Relaxed structures: Fm-3m Au(111) on P-3m1 ThCu2P2(0001)

7 cells of Au(111) on 4 of ThCu2P2(0001), with [3-1-2] along [11-20]; the film is strained by +4.0% and +4.0% in the plane and −5.1% along its normal. The learned potential PET-MAD placed the film on the substrate, for up to three pairs of terminations. DFT then relaxed up to 6 Å on each side of the interface, with the rest of the substrate held and the rest of the film rigid, and the same atoms of each slab alone.

The interface (Au35Cu32P32Th16), relaxed in r2SCAN+rVV10:
115
Lattice="7.9957 0 0 -3.9978 6.9245 0 0 0 48" pbc="T T F"
Cu 1.995 1.153 6.59
Cu 5.993 1.153 6.59
Cu -0.004 4.615 6.59
Cu 3.994 4.615 6.59
P -0.004 2.308 6.81
P 3.994 2.308 6.81
P -2.003 5.77 6.81
P 1.995 5.77 6.81
Th 3.993 0 8.597
Th 7.991 0 8.597
Th 1.994 3.462 8.597
Th 5.992 3.462 8.597
P 1.997 1.154 10.324
P 5.995 1.154 10.324
P -0.002 4.616 10.324
P 3.996 4.616 10.324
Cu 0 2.308 10.964
Cu 3.998 2.308 10.964
Cu -1.999 5.77 10.964
Cu 1.999 5.77 10.964
Cu 1.999 1.154 12.723
Cu 5.997 1.154 12.723
Cu 0 4.616 12.723
Cu 3.998 4.616 12.723
P 0 2.308 13.339
P 3.998 2.308 13.339
P -1.999 5.77 13.339
P 1.999 5.77 13.339
Th 0 0 15.081
Th 3.998 0 15.081
Th -1.999 3.462 15.081
Th 1.999 3.462 15.081
P 1.999 1.154 16.823
P 5.997 1.154 16.823
P 0 4.616 16.823
P 3.998 4.616 16.823
Cu 0 2.308 17.439
Cu 3.998 2.308 17.439
Cu -1.999 5.77 17.439
Cu 1.999 5.77 17.439
Cu 1.999 1.154 19.198
Cu 5.997 1.154 19.198
Cu 0 4.616 19.198
Cu 3.998 4.616 19.198
P 0 2.308 19.814
P 3.998 2.308 19.814
P -1.999 5.77 19.814
P 1.999 5.77 19.814
Th 0 0 21.556
Th 3.998 0 21.556
Th -1.999 3.462 21.556
Th 1.999 3.462 21.556
P 1.999 1.154 23.299
P 5.997 1.154 23.299
P 0 4.616 23.299
P 3.998 4.616 23.299
Cu 0 2.308 23.915
Cu 3.998 2.308 23.915
Cu -1.999 5.77 23.915
Cu 1.999 5.77 23.915
Cu 1.979 1.153 25.682
Cu 5.978 1.155 25.667
Cu -0.02 4.62 25.679
Cu 3.981 4.615 25.68
P -0.02 2.311 26.284
P 3.981 2.302 26.283
P -2.015 5.769 26.288
P 1.985 5.771 26.283
Th 7.971 0.012 28.027
Th 5.975 3.446 28.031
Th 1.985 3.462 28.025
Th 0.003 6.923 28.031
P 1.992 1.171 29.801
P 5.981 1.159 29.845
P -0.013 4.605 29.796
P 3.962 4.629 29.806
Cu -2.016 5.771 30.049
Cu -0.036 2.289 30.348
Cu 4.015 2.303 30.339
Cu 1.963 5.806 30.361
Au 2.164 1.751 32.23
Au 0.405 4.173 32.232
Au 3.351 4.489 32.234
Au 4.616 0.155 32.338
Au 7.535 0.532 32.326
Au 5.722 2.857 32.357
Au -2.024 5.777 32.563
Au 0.793 2.232 34.547
Au 1.472 5.195 34.546
Au 6.002 1.172 34.635
Au 3.693 3.091 34.558
Au 3.092 0.286 34.666
Au -1.35 4.125 34.665
Au 4.218 6.065 34.664
Au 1.428 0.523 36.861
Au 4.284 1.512 36.861
Au -0.856 2.501 36.861
Au 1.999 3.49 36.861
Au 4.855 4.48 36.861
Au -0.285 5.469 36.861
Au 2.571 6.458 36.861
Au -0.282 0.852 39.11
Au 2.574 1.841 39.11
Au 5.43 2.83 39.11
Au 0.29 3.819 39.11
Au 3.145 4.808 39.11
Au -1.995 5.798 39.11
Au 0.861 6.787 39.11
Au 3.146 0.193 41.399
Au 6.002 1.182 41.399
Au 0.862 2.171 41.399
Au 3.717 3.16 41.399
Au -1.423 4.15 41.399
Au 1.433 5.139 41.399
Au 4.288 6.128 41.399

The strained slab of Fm-3m Au(111) alone (Au35), relaxed in r2SCAN+rVV10:
35
Lattice="7.9957 0 0 -3.9978 6.9245 0 0 0 22.4" pbc="T T F"
Au -0.301 0.862 6.699
Au 2.554 1.851 6.699
Au 5.41 2.84 6.699
Au 0.27 3.829 6.699
Au 3.125 4.819 6.699
Au -2.015 5.808 6.699
Au 0.841 6.797 6.699
Au 3.124 0.198 8.959
Au 5.98 1.187 8.959
Au 0.84 2.176 8.959
Au 3.695 3.166 8.959
Au -1.445 4.155 8.959
Au 1.411 5.144 8.959
Au 4.266 6.133 8.959
Au 1.405 0.525 11.197
Au 4.261 1.514 11.197
Au -0.879 2.503 11.197
Au 1.976 3.492 11.197
Au 4.832 4.481 11.197
Au -0.308 5.471 11.197
Au 2.547 6.46 11.197
Au -0.305 0.853 13.446
Au 2.551 1.843 13.446
Au 5.406 2.832 13.446
Au 0.266 3.821 13.446
Au 3.122 4.81 13.446
Au -2.018 5.799 13.446
Au 0.837 6.789 13.446
Au 3.123 0.195 15.735
Au 5.978 1.184 15.735
Au 0.838 2.173 15.735
Au 3.694 3.162 15.735
Au -1.446 4.152 15.735
Au 1.409 5.141 15.735
Au 4.265 6.13 15.735
